Relaxed structures from a DFT study of an O vacancy near the interface of amorphous Al2O3 on amorphous InGa3Zn2O8

They can include metastable forms and reference structures, such as a clean host or a free molecule. Learned potentials proposed many of the starting structures, and made any amorphous part.

A periodic cell (Al52Ga30In10O157Zn20, charge +1, net moment 1 μB), relaxed in r2SCAN:
269
Lattice="11 0 0 0 11 0 0 0 25.3497" pbc="T T T"
Ga 8.342 3.897 0.2
O 7.81 9.382 0.23
O 0.268 9.911 0.277
In 2.504 3.915 0.405
Zn 7.43 0.32 0.704
Zn 3.59 0.7 0.702
O 5.586 7.181 0.716
Ga 9.551 9.127 0.894
Ga 5.525 5.235 0.996
Ga 3.445 7.339 1.014
O 8.893 5.477 1.139
O 5.76 3.213 1.217
O 3.663 5.467 1.163
In 10.933 6.212 1.216
O 1.503 7.731 1.198
O 9.01 2.845 1.576
O 0.36 1.008 1.731
O 2.97 2.318 1.688
Zn 10.95 2.893 1.662
O 3.281 10.163 1.812
Zn 1.446 9.691 1.875
O 8.947 10.573 2.123
O 6.226 0.403 2.257
O 0.719 4.518 2.331
O 9.82 7.827 2.293
Ga 6.022 2.168 2.666
Zn 8.238 6.457 2.713
O 5.976 5.536 2.846
O 3.921 7.824 2.807
Ga 10.265 0.421 3.099
Zn 8.721 3.78 3.192
O 7.21 8.02 3.162
Ga 5.584 7.3 3.442
Ga 2.807 2.053 3.468
Ga 3.862 9.921 3.519
In 7.271 10.038 3.483
O 0.357 9.871 3.569
O 4.622 2.627 3.915
O 7.312 2.598 3.896
O 0.902 6.784 3.919
Ga 10.651 8.124 3.916
Zn 4.758 4.664 4.013
Ga 1.198 4.868 4.071
O 10.025 1.871 4.246
O 2.927 0.427 4.253
O 8.727 5.322 4.261
Zn 2.759 7.172 4.351
O 5.426 9.738 4.481
O 1.711 2.992 4.569
O 3.045 5.247 4.711
O 8.614 10.746 4.934
O 2.965 8.947 5.046
Ga 8.301 1.607 5.13
Zn 1.548 10.318 5.051
O 5.105 7.161 5.276
Ga 5.382 2.512 5.635
O 9.986 8.147 5.597
Zn 10.821 2.847 5.816
O 5.864 4.289 5.763
O 0.466 4.766 5.817
O 6.582 1.186 5.957
Ga 4.598 8.843 6.029
In 7.912 5.02 6.17
O 8.793 2.919 6.432
In 2.392 4.017 6.511
Zn 10.823 6.512 6.52
Zn 4.862 5.855 6.688
In 9.062 9.618 6.692
O 1.041 10.639 6.818
O 3.957 2.393 6.87
O 4.446 10.514 7.058
Zn 2.46 0.902 7.214
O 1.155 2.463 7.345
O 1.335 7.467 7.254
O 7.045 9.279 7.254
Ga 6.256 10.933 7.254
O 9.291 5.86 7.425
O 6.517 6.015 7.697
O 3.39 5.256 7.846
O 4.373 8.103 7.845
Ga 0.997 9.138 7.863
O 9.045 0.304 7.969
In 8.339 2.225 8.424
Zn 2.735 7.086 8.51
O 10.223 9.069 8.529
O 6.277 1.273 8.599
Ga 4.598 2.08 8.655
In 6.318 7.888 8.848
Ga 4 9.85 8.83
O 3.361 0.813 9.094
Ga 0.7 2.56 9.159
Ga 6.186 4.932 9.199
Zn 9.381 5.065 9.15
O 2.244 9.387 9.194
O 7.683 3.998 9.29
O 10.013 3.17 9.415
O 4.865 3.625 9.516
Ga 9.819 10.871 9.679
O 0.444 0.795 9.764
O 5.605 9.741 9.802
O 1.84 3.813 9.857
Ga 3.443 4.771 9.892
Ga 9.71 7.918 9.935
O 5.188 6.253 10.009
O 7.973 7.352 9.98
O 10.49 6.305 10.207
Zn 6.612 0.36 10.401
O 8.444 1.036 10.414
O 2.608 6.479 10.368
Zn 2.094 0.087 10.49
O 9.885 9.472 11.017
In 0.976 5.284 11.238
In 9.211 2.651 11.592
O 3.278 9.96 11.55
Zn 7.743 6.364 11.699
Ga 4.281 6.611 11.737
O 5.593 1.099 11.877
O 3.653 4.838 11.903
O 10.977 3.577 12.029
O 8.219 4.548 12.095
O 5.984 7.111 12.326
Zn 4.899 10.369 12.382
Ga 1.02 1.188 12.73
O 10.184 1.008 12.791
Ga 2.244 9.061 12.752
Ga 9.853 9.105 12.847
O 8.47 7.863 12.979
O 0.576 8.226 13.006
O 3.429 7.662 13.107
Ga 6.197 1.988 13.326
O 0.866 5.524 13.318
O 8.037 2.182 13.566
Zn 4.109 4.2 13.597
Ga 6.747 8.174 13.603
O 1.648 10.623 13.628
O 6.004 3.767 13.654
O 6.286 9.995 13.711
Al 0.205 3.948 13.804
Al 7.872 4.134 13.777
O 1.331 2.532 13.925
Al 0.724 6.951 14.269
O 9.663 10.002 14.437
Ga 9.403 0.949 14.541
O 9.56 4.039 14.557
O 7.504 5.636 14.755
Al 3.745 7.488 14.948
O 5.47 1.388 15.001
O 4.208 5.703 14.991
O 5.792 7.601 15.129
O 3.386 9.298 15.169
O 2.082 6.806 15.337
O 10.335 7.224 15.291
Al 1.993 10.412 15.333
Al 6.371 10.875 15.282
O 3.302 3.417 15.385
Al 5.887 5.751 15.607
Al 1.497 2.467 15.731
O 0.863 4.219 15.714
Al 8.786 6.455 15.729
O 7.983 0.374 15.827
O 10.525 1.877 15.847
Al 2.544 5.085 15.797
Al 9.967 8.946 15.875
O 2.341 0.954 16.022
Al 4.782 2.702 16.097
O 8.303 8.197 16.094
O 0.63 9.617 16.143
Al 9.821 3.532 16.342
O 5.839 4.106 16.459
O 5.756 9.79 16.505
Al 6.639 8.201 16.752
Al 4.105 9.34 16.839
O 8.132 2.837 16.931
O 9.022 5.146 16.918
O 4.077 7.61 17.007
O 6.733 6.351 17.173
Al 8.013 1.169 17.436
Al 7.354 4.382 17.366
O 4.383 1.931 17.606
O 2.623 5.241 17.556
O 2.873 10.193 17.62
O 1.608 2.562 17.732
Al 2.739 1.04 17.904
Al 1.132 9.585 17.877
Al 2.899 6.908 18.127
O 10.391 3.458 18.16
O 6.598 0.586 18.32
O 1.472 7.914 18.268
O 10.281 9.086 18.252
O 9.424 0.792 18.441
Al 1.278 4.304 18.363
Al 10.983 1.795 18.516
O 6.92 8.521 18.476
O 0.956 0.225 18.599
O 0.204 5.703 18.606
Al 7.321 6.806 18.934
Al 9.541 5.025 18.953
Al 10.811 7.411 18.993
O 7.577 4.743 19.084
O 9.063 6.822 19.081
Al 5.209 1.546 19.177
Al 6.441 10.038 19.415
Al 9.525 10.262 19.379
O 3.47 0.942 19.635
O 4.752 9.344 19.574
O 3.544 6.756 19.746
O 6.026 2.883 20.127
O 1.985 4.227 20.067
O 6.034 6.424 20.091
O 0.534 1.923 20.239
O 8.029 10.112 20.24
Al 1.045 0.178 20.494
Al 6.209 4.677 20.522
O 5.751 0.434 20.61
Al 4.959 7.822 20.59
O 2.157 9.758 20.582
O 9.858 4.677 20.684
O 0.236 7.486 20.712
Al 3.854 10.477 20.658
Al 3.024 5.486 20.828
O 10.496 10.37 20.811
Al 1.389 3.028 21.248
O 4.449 4.587 21.393
Al 6.629 1.779 21.48
Al 1.785 8.156 21.532
O 6.302 8.634 21.524
Al 0.12 5.809 21.559
O 1.884 6.253 21.925
O 3.656 8.205 21.853
Al 7.674 9.579 21.894
O 8.308 2.333 21.961
O 7.245 4.866 22.031
Al 8.917 4.182 22.13
O 2.765 2.435 22.248
O 1.078 0.427 22.292
O 0.522 4.002 22.395
O 3.983 10.925 22.483
Al 10.69 10.194 22.611
Al 4.203 3.376 22.659
O 9.159 9.06 22.728
O 7.166 0.112 22.846
O 5.683 2.427 22.848
O 9.854 6.015 22.793
O 0.892 8.845 23.041
Al 2.559 0.821 23.054
Al 6.624 5.763 23.439
O 5.057 6.402 23.407
Al 8.514 1.383 23.474
Al 9.305 7.469 23.542
Al 4.259 7.917 23.462
Al 5.44 10.815 23.527
O 10.01 0.489 23.891
O 9.311 3.725 23.92
O 7.629 7.114 24.027
Al 0.073 3.986 24.059
O 5.444 9.142 24.116
O 4.087 3.478 24.421
O 2.953 8.032 24.648
O 2.162 0.548 24.715
Al 5.744 2.611 24.775
O 6.667 4.576 24.821
Al 1.122 8.399 24.781
O 5.185 0.854 24.937
O 7.557 1.931 24.878
O 0.941 5.187 24.999
O 10.318 7.723 24.984
O 0.585 2.616 25.06
Al 6.62 8.19 25.053
Al 0.444 0.769 25.221

A periodic cell (Al52Ga30In10O157Zn20, charge +2), relaxed in r2SCAN:
269
Lattice="11 0 0 0 11 0 0 0 25.3497" pbc="T T T"
Ga 8.337 3.853 0.196
O 7.792 9.38 0.257
O 0.268 9.89 0.279
In 2.499 3.894 0.426
Zn 7.244 0.272 0.625
Zn 3.591 0.683 0.684
O 5.577 7.173 0.74
Ga 9.545 9.117 0.92
Ga 5.531 5.218 0.997
Ga 3.442 7.312 1.019
O 5.774 3.185 1.216
O 3.67 5.442 1.181
O 8.899 5.423 1.177
In 10.936 6.18 1.224
O 1.5 7.7 1.209
O 9.024 2.805 1.572
Zn 10.957 2.867 1.647
O 0.392 0.989 1.713
O 2.983 2.288 1.696
O 3.309 10.154 1.819
Zn 1.48 9.652 1.854
O 8.992 10.505 2.201
O 6.254 0.375 2.308
O 0.748 4.474 2.342
O 9.843 7.793 2.308
Ga 6.076 2.153 2.666
Zn 8.261 6.453 2.722
O 6.005 5.508 2.842
O 3.927 7.798 2.824
Ga 10.335 0.383 3.084
Zn 8.735 3.81 3.141
O 7.229 8 3.163
Ga 5.604 7.274 3.423
Ga 2.859 2.015 3.475
Ga 3.913 9.888 3.514
In 7.34 10.011 3.527
O 0.418 9.831 3.562
O 4.665 2.623 3.907
O 7.372 2.596 3.895
Ga 10.679 8.095 3.928
Zn 4.777 4.657 4.008
O 0.903 6.723 3.953
Ga 1.22 4.81 4.088
O 3.007 0.4 4.286
O 10.097 1.786 4.278
O 8.787 5.309 4.268
Zn 2.755 7.131 4.369
O 5.473 9.684 4.494
O 1.761 2.924 4.61
O 3.066 5.203 4.724
O 3.002 8.908 5.047
Zn 1.593 10.293 5.029
Ga 8.357 1.575 5.102
O 8.627 10.703 5.071
O 5.164 7.092 5.28
Ga 5.434 2.505 5.614
O 10.076 8.154 5.633
Zn 10.903 2.757 5.842
O 5.939 4.267 5.76
O 6.613 1.162 5.903
O 0.511 4.682 5.851
Ga 4.629 8.764 5.997
In 7.992 4.965 6.161
O 8.851 2.837 6.458
In 2.447 3.969 6.524
Zn 10.881 6.477 6.498
Zn 4.977 5.795 6.717
In 9.231 9.643 6.821
O 1.119 10.579 6.819
O 4.029 2.354 6.869
O 4.506 10.442 7.03
O 1.513 7.358 7.122
Zn 2.57 0.84 7.154
Ga 6.304 10.888 7.16
O 9.378 5.77 7.43
O 7.209 9.322 7.381
O 1.252 2.38 7.452
O 6.626 5.911 7.766
O 4.506 8.034 7.839
Ga 1.094 9.004 7.757
O 3.491 5.175 7.863
O 9.469 0.288 8.226
In 8.457 2.146 8.428
O 10.382 8.801 8.45
O 6.371 1.209 8.547
Zn 2.833 7.016 8.459
Ga 4.686 2.035 8.641
Ga 4.114 9.77 8.786
In 6.431 7.84 8.858
O 3.447 0.756 9.065
O 2.336 9.317 9.103
Zn 9.514 5.013 9.152
Ga 0.838 2.554 9.264
Ga 6.326 4.839 9.28
O 10.128 3.099 9.418
O 7.82 3.888 9.468
O 4.966 3.549 9.555
O 1.961 3.808 9.943
Ga 3.579 4.777 9.881
Ga 9.836 7.87 9.936
O 5.642 9.678 9.857
Ga 9.911 0.022 10.037
O 8.08 7.35 9.994
O 5.263 6.134 10.053
O 10.586 6.235 10.262
O 2.708 6.51 10.329
Zn 2.207 10.874 10.347
Zn 6.613 0.34 10.376
O 0.629 0.967 10.465
O 8.418 1.093 10.483
O 9.998 9.455 11.038
In 1.128 5.266 11.29
In 9.043 2.825 11.548
O 3.296 9.919 11.567
Zn 7.75 6.476 11.728
Ga 4.271 6.65 11.725
O 5.572 1.121 11.823
O 3.549 4.883 11.938
O 10.976 3.405 12.058
O 8.209 4.671 12.153
O 5.963 7.234 12.283
Zn 4.946 10.351 12.308
Ga 0.683 1.418 12.628
O 9.953 0.925 12.76
Ga 2.245 9.115 12.812
Ga 9.85 9.188 12.919
O 8.457 7.948 12.991
O 3.374 7.643 13.086
O 0.568 8.316 13.105
Ga 6.128 2.041 13.278
O 0.658 5.569 13.282
O 1.536 10.833 13.397
O 7.956 2.272 13.56
O 5.937 3.829 13.591
Zn 4.05 4.227 13.614
Ga 6.73 8.227 13.625
O 6.279 10.049 13.69
Al 0.132 3.978 13.85
Al 7.801 4.188 13.806
O 1.297 2.562 13.905
Al 0.621 6.98 14.294
O 9.607 10.037 14.526
Ga 9.299 0.967 14.558
O 9.49 4.072 14.577
O 7.44 5.694 14.757
Al 3.664 7.493 14.909
O 5.404 1.443 14.955
O 4.154 5.722 14.997
O 3.213 9.374 15.006
O 5.71 7.643 15.1
Al 1.826 10.549 15.13
Al 6.309 10.938 15.25
O 2.015 6.795 15.291
O 3.247 3.439 15.387
O 10.275 7.267 15.368
Al 5.827 5.795 15.608
Al 1.468 2.501 15.722
O 0.825 4.249 15.681
O 7.9 0.438 15.825
O 10.461 1.911 15.808
Al 2.499 5.11 15.798
Al 8.71 6.509 15.757
O 2.289 0.97 15.983
Al 9.908 8.991 16.003
Al 4.736 2.731 16.087
O 8.201 8.24 16.078
O 0.615 9.681 16.074
Al 9.74 3.549 16.352
O 5.796 4.134 16.431
O 5.653 9.844 16.436
Al 6.537 8.254 16.734
Al 3.983 9.43 16.665
O 8.946 5.174 16.921
O 3.955 7.702 16.905
O 8.069 2.868 16.95
O 6.64 6.395 17.171
Al 7.953 1.201 17.446
Al 7.286 4.413 17.374
O 2.575 5.29 17.547
O 4.343 1.961 17.594
O 2.877 10.238 17.638
O 1.568 2.586 17.703
Al 1.139 9.643 17.791
Al 2.71 1.066 17.893
O 10.351 3.481 18.142
Al 2.851 6.973 18.1
O 10.191 9.126 18.096
O 1.409 7.972 18.223
O 6.54 0.608 18.307
O 9.379 0.818 18.427
Al 1.234 4.337 18.353
O 6.845 8.569 18.448
Al 10.943 1.819 18.51
O 0.914 0.242 18.571
O 0.153 5.734 18.567
Al 9.487 5.068 18.933
Al 7.264 6.857 18.919
Al 10.772 7.442 18.947
O 9.015 6.878 19.044
O 7.528 4.794 19.081
Al 5.168 1.584 19.178
Al 9.483 10.27 19.335
Al 6.395 10.079 19.404
O 3.435 0.981 19.634
O 4.734 9.374 19.632
O 3.5 6.796 19.713
O 1.949 4.245 20.044
O 5.998 2.925 20.113
O 5.996 6.464 20.096
O 0.507 1.931 20.223
O 7.994 10.099 20.216
Al 1.014 0.18 20.471
Al 6.179 4.718 20.528
O 5.738 0.481 20.608
Al 4.931 7.855 20.617
O 2.14 9.774 20.578
O 9.82 4.711 20.655
O 0.206 7.517 20.665
Al 3.82 10.514 20.654
Al 2.991 5.511 20.797
O 10.472 10.351 20.764
Al 1.359 3.044 21.232
O 4.41 4.614 21.388
Al 6.61 1.829 21.467
Al 0.078 5.839 21.524
Al 1.761 8.165 21.517
O 6.274 8.632 21.584
O 1.836 6.263 21.89
O 3.622 8.182 21.871
Al 7.659 9.578 21.884
O 8.292 2.345 21.96
O 7.226 4.88 22.03
Al 8.912 4.21 22.13
O 2.732 2.453 22.242
O 1.048 0.426 22.27
O 0.47 4.006 22.372
O 3.964 10.94 22.476
Al 10.669 10.183 22.587
Al 4.173 3.396 22.659
O 9.143 9.057 22.715
O 7.159 0.101 22.85
O 5.659 2.446 22.841
O 9.82 6.033 22.765
Al 2.529 0.829 23.035
O 0.868 8.836 23.032
O 5.041 6.388 23.441
Al 8.5 1.367 23.46
Al 6.614 5.764 23.45
Al 9.285 7.473 23.546
Al 4.24 7.903 23.475
Al 5.429 10.792 23.501
O 10 0.474 23.877
O 9.306 3.748 23.921
O 7.617 7.113 24.05
Al 0.071 3.97 24.051
O 5.415 9.136 24.141
O 4.07 3.452 24.429
O 2.164 0.532 24.699
O 2.932 8.014 24.657
Al 5.743 2.616 24.762
O 6.66 4.567 24.826
Al 1.103 8.379 24.775
O 5.23 0.822 24.947
O 7.553 1.938 24.863
O 0.583 2.595 25.044
O 0.94 5.165 25.003
O 10.301 7.708 24.992
Al 6.601 8.184 25.068
Al 0.44 0.745 25.205

A periodic cell (Al52Ga30In10O157Zn20), relaxed in r2SCAN:
269
Lattice="11 0 0 0 11 0 0 0 25.3497" pbc="T T T"
Ga 8.349 3.897 0.212
O 7.835 9.372 0.235
O 0.279 9.895 0.278
In 2.516 3.912 0.433
Zn 7.53 0.329 0.72
Zn 3.601 0.647 0.699
O 5.57 7.204 0.727
Ga 9.572 9.097 0.911
Ga 5.534 5.256 1.005
Ga 3.446 7.358 1.054
O 5.782 3.219 1.216
O 3.672 5.473 1.184
O 8.915 5.46 1.166
In 10.958 6.187 1.236
O 1.505 7.718 1.213
O 9.016 2.825 1.575
O 0.375 0.972 1.749
O 3.006 2.285 1.666
Zn 10.959 2.855 1.696
O 3.325 10.056 1.744
Zn 1.458 9.702 1.89
O 8.979 10.552 2.119
O 6.273 0.389 2.227
O 0.773 4.479 2.329
O 9.853 7.802 2.313
Ga 6.062 2.147 2.642
Zn 8.266 6.452 2.746
O 5.987 5.549 2.855
O 3.908 7.797 2.881
Ga 10.295 0.359 3.143
Zn 8.747 3.764 3.196
O 7.218 8.002 3.169
Ga 2.867 2.012 3.447
Ga 5.592 7.3 3.511
Ga 3.854 9.81 3.49
In 7.28 10.023 3.484
O 0.41 9.837 3.591
O 4.671 2.586 3.894
O 7.341 2.569 3.893
O 0.952 6.733 3.945
Ga 10.715 8.094 3.932
Zn 4.772 4.624 3.98
O 2.924 0.344 4.122
Ga 1.271 4.812 4.076
O 10.066 1.861 4.236
O 8.774 5.298 4.271
O 1.772 2.93 4.55
Zn 2.772 7.152 4.523
O 5.428 9.701 4.453
O 3.092 5.202 4.735
O 8.687 10.722 4.877
Ga 8.349 1.581 5.122
O 2.968 8.963 5.149
Zn 1.62 10.432 5.137
O 5.096 7.181 5.334
Ga 5.492 2.492 5.601
O 9.961 8.026 5.575
O 5.944 4.293 5.688
Zn 10.845 2.784 5.839
O 0.518 4.653 5.809
O 6.665 1.138 5.948
Ga 4.633 8.894 6.09
In 7.93 5 6.174
O 8.829 2.885 6.437
Zn 10.789 6.362 6.435
In 2.452 3.846 6.515
O 0.502 10.401 6.635
Zn 4.882 5.78 6.654
In 9.192 9.63 6.651
O 4.095 2.472 6.807
O 4.625 10.498 7.137
O 1.371 7.239 7.157
O 7.155 9.225 7.263
Ga 6.419 10.907 7.306
O 1.139 2.361 7.406
O 9.305 5.782 7.447
O 6.51 5.976 7.704
Ga 0.88 8.875 7.66
O 3.416 5.196 7.818
O 4.391 8.11 7.921
O 8.95 0.262 8.007
Zn 1.629 0.468 7.98
In 8.361 2.24 8.437
Zn 2.802 7.03 8.426
Ga 4.592 2.055 8.536
O 10.206 8.955 8.514
O 6.312 1.298 8.595
O 2.182 9.621 8.691
In 6.33 7.876 8.83
Ga 3.998 9.906 8.882
O 3.41 0.837 9.191
Ga 0.672 2.656 9.229
Ga 6.159 4.877 9.189
Zn 9.343 5.102 9.222
O 7.674 3.988 9.322
O 9.986 3.213 9.464
O 4.842 3.566 9.514
O 0.447 0.803 9.599
Ga 9.822 10.89 9.687
O 1.818 3.929 9.823
Ga 3.475 4.795 9.864
Ga 9.67 7.91 9.948
O 5.623 9.745 9.904
O 5.158 6.182 10.017
O 7.948 7.292 9.982
O 10.478 6.323 10.269
O 2.623 6.573 10.334
Zn 6.635 0.445 10.392
O 8.474 1.072 10.44
Zn 2.494 0.759 10.899
O 9.815 9.488 10.998
In 1.026 5.355 11.269
O 3.254 9.903 11.331
In 9.216 2.686 11.621
Zn 7.683 6.354 11.707
Ga 4.217 6.659 11.706
O 5.533 1.071 11.856
O 3.551 4.89 11.902
O 10.966 3.667 12.026
O 8.174 4.554 12.11
Zn 4.98 10.199 12.112
O 5.929 7.173 12.29
Ga 2.209 9.129 12.62
Ga 1.106 1.3 12.672
O 10.234 1.097 12.808
Ga 9.832 9.101 12.821
O 0.557 8.237 12.946
O 8.446 7.856 12.973
O 3.376 7.723 13.085
Ga 6.14 1.973 13.296
O 0.906 5.544 13.362
O 7.99 2.186 13.556
O 5.947 3.757 13.634
Zn 4.063 4.226 13.58
Ga 6.727 8.191 13.589
O 1.647 10.62 13.589
O 6.262 10.001 13.657
Al 0.18 3.983 13.8
Al 7.825 4.12 13.783
O 1.282 2.584 13.973
Al 0.738 7.004 14.251
O 9.65 10.02 14.398
Ga 9.417 0.979 14.518
O 9.535 4.053 14.555
O 7.47 5.633 14.751
Al 3.718 7.528 14.92
O 5.449 1.399 14.994
O 4.178 5.736 14.973
O 5.777 7.617 15.114
O 10.322 7.247 15.247
O 3.375 9.319 15.19
Al 6.355 10.883 15.234
Al 1.973 10.422 15.285
O 3.274 3.446 15.397
O 2.066 6.852 15.357
Al 5.854 5.774 15.607
Al 8.778 6.462 15.691
O 7.971 0.386 15.799
Al 1.465 2.483 15.751
O 0.822 4.247 15.787
Al 2.513 5.116 15.802
Al 9.95 8.964 15.829
O 10.502 1.889 15.88
O 2.307 0.955 16.023
Al 4.762 2.72 16.082
O 8.294 8.204 16.077
O 0.612 9.633 16.131
Al 9.825 3.562 16.344
O 5.82 4.126 16.452
O 5.753 9.81 16.482
Al 6.625 8.218 16.737
Al 4.098 9.366 16.831
O 8.12 2.86 16.925
O 9.012 5.174 16.907
O 4.095 7.636 17.026
O 6.714 6.369 17.169
Al 8.009 1.183 17.407
Al 7.343 4.407 17.351
O 4.372 1.947 17.598
O 2.623 5.268 17.563
O 1.597 2.571 17.742
O 2.88 10.207 17.652
Al 2.73 1.048 17.901
Al 1.125 9.601 17.864
Al 2.907 6.935 18.132
O 10.375 3.476 18.173
O 6.595 0.607 18.308
Al 1.263 4.326 18.347
O 1.471 7.932 18.265
O 10.284 9.102 18.272
O 9.407 0.804 18.442
Al 10.969 1.809 18.515
O 6.916 8.546 18.46
O 0.945 0.235 18.602
O 0.192 5.723 18.602
Al 7.313 6.829 18.922
Al 9.531 5.045 18.955
Al 10.808 7.432 18.995
O 7.571 4.764 19.074
O 9.055 6.842 19.089
Al 5.207 1.569 19.167
Al 6.443 10.068 19.394
Al 9.518 10.276 19.384
O 3.472 0.963 19.636
O 4.769 9.36 19.608
O 3.536 6.779 19.758
O 6.025 2.908 20.119
O 1.97 4.243 20.064
O 6.031 6.444 20.087
O 0.525 1.931 20.243
O 8.019 10.105 20.243
Al 1.037 0.186 20.496
Al 6.211 4.7 20.519
O 5.763 0.463 20.603
Al 4.962 7.836 20.616
O 2.159 9.772 20.592
O 9.855 4.691 20.684
O 0.24 7.497 20.714
Al 3.852 10.5 20.657
Al 3.015 5.497 20.825
O 10.486 10.385 20.821
Al 1.382 3.039 21.247
O 4.444 4.602 21.389
Al 6.628 1.81 21.473
Al 1.789 8.164 21.541
Al 0.114 5.822 21.558
O 6.304 8.613 21.576
O 1.877 6.254 21.931
O 3.652 8.206 21.875
Al 7.672 9.576 21.901
O 8.309 2.345 21.967
O 7.247 4.88 22.032
Al 8.926 4.205 22.142
O 1.079 0.435 22.294
O 2.761 2.452 22.252
O 0.506 3.999 22.401
O 3.989 10.94 22.478
Al 10.693 10.196 22.619
Al 4.201 3.397 22.665
O 9.161 9.06 22.733
O 5.687 2.453 22.845
O 9.838 6.026 22.783
O 7.168 0.11 22.85
O 0.894 8.847 23.049
Al 2.562 0.831 23.056
Al 6.628 5.772 23.447
O 5.058 6.399 23.416
Al 8.509 1.376 23.468
Al 4.26 7.915 23.483
Al 5.443 10.817 23.53
Al 9.302 7.473 23.555
O 10.007 0.485 23.896
O 9.316 3.742 23.931
O 7.628 7.12 24.047
Al 0.082 3.962 24.074
O 5.438 9.15 24.135
O 4.092 3.496 24.426
O 2.163 0.539 24.712
O 2.951 8.018 24.661
Al 5.742 2.614 24.779
O 6.679 4.593 24.833
Al 1.13 8.389 24.791
O 5.17 0.87 24.919
O 7.562 1.93 24.876
O 0.951 5.169 25.004
O 10.329 7.704 24.99
O 0.579 2.596 25.078
Al 6.62 8.203 25.07
Al 0.45 0.752 25.235
